Relaxed structures: P21/c La2SiO5(10-1) on Fd-3m Gd2Ti2O7(110)

1 cell of La2SiO5(10-1) on 1 of Gd2Ti2O7(110), with [010] along [1-10]; the film is strained by +4.7% and −4.5% in the plane and −0.1% along its normal. The learned potential PET-MAD placed the film on the substrate, for up to three pairs of terminations. DFT then relaxed up to 6 Å on each side of the interface, with the rest of the substrate held and the rest of the film rigid, and the same atoms of each slab alone.

The interface (24 Gd, 24 La, 144 O, 12 Si and 24 Ti atoms), relaxed in r2SCAN+rVV10:
228
Lattice="7.1646 0 0 0 10.1322 0 0 0 56" pbc="T T F"
O 2.019 7.668 7.486
O 5.14 7.67 7.484
Ti 3.579 8.652 7.836
Gd 7.162 9.117 7.81
O 2.165 0.037 8.017
O 5.001 0.038 8.017
O 0.003 0.844 9.149
O 3.583 1.971 9.425
O -0.001 4.925 9.363
O 3.581 5.237 9.431
Ti 1.88 1.105 9.516
Ti 5.284 1.106 9.514
Gd 1.806 6.44 9.459
Gd 5.359 6.439 9.459
O 7.163 7.857 9.492
O 3.582 8.11 9.549
O 1.452 2.629 10.739
O 5.713 2.629 10.736
Gd 3.585 3.728 10.934
Ti 0 3.934 10.915
O 2.018 10.125 10.949
O 5.145 10.126 10.948
Gd 0.002 8.747 11.437
Ti 3.584 8.808 11.406
O 5.716 5.109 11.55
O 1.447 5.11 11.553
O 2.129 7.631 11.594
O 5.037 7.632 11.596
O 3.581 2.607 12.936
Gd 1.729 1.419 13.008
Gd 5.431 1.415 13.012
O 7.163 3.006 12.999
Ti 1.809 6.254 13.025
Ti 5.376 6.258 13.025
O 0 7.163 13.039
O 3.583 9.737 13
O 7.163 0.065 13.057
O 3.585 5.589 13.062
O 1.461 5.066 14.458
O 5.704 5.066 14.458
O 2.122 7.599 14.458
O 5.043 7.599 14.458
Ti 0 3.8 14.789
Gd 3.582 3.8 14.789
Gd 0 8.866 14.789
Ti 3.582 8.866 14.789
O 2.122 0 15.119
O 5.043 0 15.119
O 1.461 2.533 15.119
O 5.704 2.533 15.119
O 0 0.468 16.58
Ti 1.791 1.266 16.58
Ti 5.373 1.266 16.58
O 3.582 2.066 16.58
O 0 4.598 16.58
O 3.582 5.066 16.58
Gd 1.791 6.333 16.58
Gd 5.373 6.333 16.58
O 0 7.599 16.58
O 3.582 8.067 16.58
O 2.122 0 18.04
O 5.043 0 18.04
O 1.461 2.533 18.04
O 5.704 2.533 18.04
Ti 0 3.8 18.371
Gd 3.582 3.8 18.371
Gd 0 8.866 18.371
Ti 3.582 8.866 18.371
O 1.461 5.066 18.702
O 5.704 5.066 18.702
O 2.122 7.599 18.702
O 5.043 7.599 18.702
O 0 0 20.162
Gd 1.791 1.266 20.162
Gd 5.373 1.266 20.162
O 3.582 2.533 20.162
O 0 3.001 20.162
O 3.582 5.534 20.162
Ti 1.791 6.333 20.162
Ti 5.373 6.333 20.162
O 0 7.132 20.162
O 3.582 9.665 20.162
O 1.461 5.066 21.623
O 5.704 5.066 21.623
O 2.122 7.599 21.623
O 5.043 7.599 21.623
Ti 0 3.8 21.953
Gd 3.582 3.8 21.953
Gd 0 8.866 21.953
Ti 3.582 8.866 21.953
O 2.122 0 22.284
O 5.043 0 22.284
O 1.461 2.533 22.284
O 5.704 2.533 22.284
O 7.164 0.506 23.717
Ti 1.785 1.199 23.715
Ti 5.385 1.199 23.711
O 3.583 2.056 23.707
O 3.585 5.117 23.708
Gd 1.843 6.465 23.74
Gd 5.327 6.462 23.745
O 3.585 8.093 23.737
O 7.156 4.622 23.774
O 0.001 7.672 23.804
O 2.145 0.046 25.199
O 5.013 0.043 25.196
O 1.448 2.55 25.164
O 5.715 2.545 25.175
Gd 3.583 3.649 25.335
Ti -0.001 3.717 25.447
O 1.588 5.066 25.821
Gd 0.002 8.85 25.766
Ti 3.583 9.014 25.812
O 5.586 5.057 25.855
O 2.11 7.688 25.942
O 5.052 7.693 25.963
Ti 1.713 6.237 27.192
Ti 5.467 6.239 27.224
Gd 1.767 1.399 27.318
Gd 5.383 1.375 27.306
O 3.561 2.823 27.321
O 0.02 3.068 27.265
O 0.009 7.074 27.322
O 0.002 0.154 27.359
O 3.572 9.933 27.419
O 3.574 6.122 27.653
O 1.358 5.057 28.658
O 5.76 5.167 28.755
Gd 3.604 4.256 29.004
Ti 0.046 3.709 29.103
O 5.564 2.553 29.246
O 1.547 2.446 29.401
O 5.758 9.77 30.507
O 2.894 6.167 30.787
O 7.161 3.838 31.036
O 1.094 8.463 31.096
O 3.793 3.692 31.205
La 3.648 8.532 31.282
La 5.455 1.903 31.42
Si 6.909 9.245 31.559
La 1.793 2.342 31.846
Si 3.517 5.166 31.908
La 0.343 6.066 31.869
O 3.512 0.683 32.093
O 0.133 0.487 32.423
O 6.033 8.148 32.416
O 4.834 5.821 32.502
O 2.244 4.779 32.861
O 3.237 8.311 33.599
O 5.382 2.27 34.028
O 6.752 4.671 33.993
O 1.913 2.097 34.24
O 0.865 7.033 34.175
La 5.389 6.999 34.527
La 3.652 0.521 34.572
Si 5.784 3.662 34.84
Si 2.17 7.779 34.755
La 0.078 0.779 35.044
La 1.749 4.428 35.155
O 4.513 4.458 35.432
O 5.479 9.347 35.389
O 3.065 6.741 35.64
O 1.824 9.165 35.589
O 6.853 3.099 35.978
O 5.891 6.787 36.864
O 3.791 0.76 37.198
O 2.499 3.149 37.168
O 0.087 0.574 37.434
O 1.102 5.473 37.366
La 3.822 5.471 37.709
La 5.494 9.131 37.799
Si 6.986 6.236 37.971
Si 3.405 2.114 38.051
La 1.913 9.355 38.224
La 0.242 2.881 38.314
O 3.672 7.779 38.593
O 4.687 2.875 38.657
O 0.21 7.592 38.821
O 6.079 5.206 38.859
O 2.314 1.563 39.162
O 3.272 5.249 40.044
O 6.67 1.614 40.351
O 5.372 9.362 40.381
O 0.895 3.945 40.547
O 1.912 9.169 40.617
La 5.344 3.938 40.893
La 3.673 7.596 40.979
Si 5.761 0.582 41.235
Si 2.179 4.702 41.155
La 0.088 7.82 41.407
La 1.761 1.341 41.497
O 4.481 1.345 41.841
O 5.495 6.244 41.775
O 3.084 3.673 42.044
O 1.793 6.059 42.003
O 6.853 0.03 42.344
O 5.891 3.718 43.229
O 2.499 0.079 43.534
O 3.791 7.823 43.564
O 1.078 2.368 43.747
O 0.101 7.623 43.803
La 3.805 2.373 44.045
La 5.501 6.048 44.156
Si 6.971 3.15 44.348
Si 3.415 9.186 44.407
La 1.906 6.308 44.605
La 0.198 9.966 44.713
O 3.66 4.702 44.911
O 4.683 9.969 45.011
O 6.052 2.091 45.187
O 0.207 4.518 45.188
O 2.338 8.633 45.538
O 3.252 2.135 46.341
O 5.47 6.249 46.679
O 6.694 8.743 46.744
O 0.811 0.915 46.921
O 2 6.145 47.006
La 3.715 4.451 47.222
La 5.24 0.901 47.283
Si 2.113 1.685 47.481
Si 5.825 7.617 47.574
La 0.089 4.777 47.74
La 1.967 8.451 47.819
O 5.53 3.214 47.931
O 4.439 8.317 48.038
O 1.802 3.149 48.151
O 2.976 0.589 48.328
O 6.921 7.037 48.653

The strained slab of P21/c La2SiO5(10-1) alone (24 La, 60 O and 12 Si atoms), relaxed in r2SCAN+rVV10:
96
Lattice="7.1646 0 0 0 10.1322 0 0 0 32" pbc="T T F"
O 5.827 9.882 6.941
O 2.601 6.191 7.261
O 3.774 3.63 7.422
O 1.159 8.622 7.541
O 0.052 3.563 7.666
La 3.622 8.459 7.783
La 5.488 2.005 7.863
Si 6.93 9.299 8.018
Si 3.473 5.097 8.104
La 0.344 5.875 8.316
La 1.871 2.337 8.388
O 3.573 0.636 8.585
O 4.788 5.864 8.643
O 6.063 8.168 8.842
O 0.106 0.535 8.926
O 2.344 4.651 9.258
O 3.257 8.261 10.062
O 5.369 2.267 10.411
O 6.696 4.691 10.42
O 0.891 6.944 10.586
O 1.934 2.077 10.693
La 5.378 6.951 10.893
La 3.673 0.464 10.996
Si 2.164 7.725 11.188
Si 5.766 3.636 11.257
La 0.077 0.747 11.451
La 1.766 4.411 11.56
O 4.49 4.424 11.844
O 5.489 9.291 11.798
O 1.801 9.113 12.003
O 3.07 6.697 12.07
O 6.846 3.068 12.38
O 5.884 6.755 13.265
O 3.783 0.729 13.6
O 2.492 3.117 13.57
O 0.079 0.542 13.835
O 1.095 5.441 13.767
La 3.815 5.44 14.11
La 5.487 9.1 14.2
Si 6.978 6.205 14.373
Si 3.397 2.082 14.453
La 1.905 9.324 14.626
La 0.234 2.849 14.716
O 3.664 7.747 14.995
O 4.679 2.843 15.059
O 0.202 7.56 15.222
O 6.071 5.174 15.261
O 2.306 1.532 15.564
O 3.264 5.217 16.446
O 6.662 1.582 16.753
O 5.364 9.33 16.783
O 0.887 3.914 16.949
O 1.904 9.137 17.019
La 5.337 3.906 17.294
La 3.666 7.564 17.381
Si 5.754 0.55 17.637
Si 2.171 4.67 17.557
La 0.08 7.788 17.809
La 1.754 1.31 17.898
O 4.473 1.313 18.242
O 5.488 6.212 18.177
O 3.077 3.641 18.445
O 1.785 6.027 18.405
O 6.846 10.13 18.746
O 5.884 3.686 19.631
O 2.492 0.048 19.936
O 3.783 7.791 19.965
O 1.071 2.336 20.149
O 0.093 7.591 20.205
La 3.798 2.341 20.447
La 5.493 6.016 20.558
Si 6.963 3.119 20.749
Si 3.407 9.154 20.809
La 1.899 6.276 21.007
La 0.19 9.935 21.115
O 3.652 4.67 21.313
O 4.676 9.937 21.413
O 6.045 2.059 21.589
O 0.199 4.487 21.59
O 2.33 8.602 21.94
O 3.245 2.103 22.743
O 5.462 6.217 23.081
O 6.687 8.711 23.146
O 0.803 0.883 23.323
O 1.992 6.113 23.407
La 3.707 4.419 23.624
La 5.232 0.87 23.684
Si 2.105 1.653 23.883
Si 5.818 7.585 23.975
La 0.081 4.745 24.142
La 1.96 8.419 24.221
O 5.522 3.182 24.333
O 4.431 8.286 24.44
O 1.794 3.117 24.553
O 2.969 0.558 24.73
O 6.914 7.005 25.055
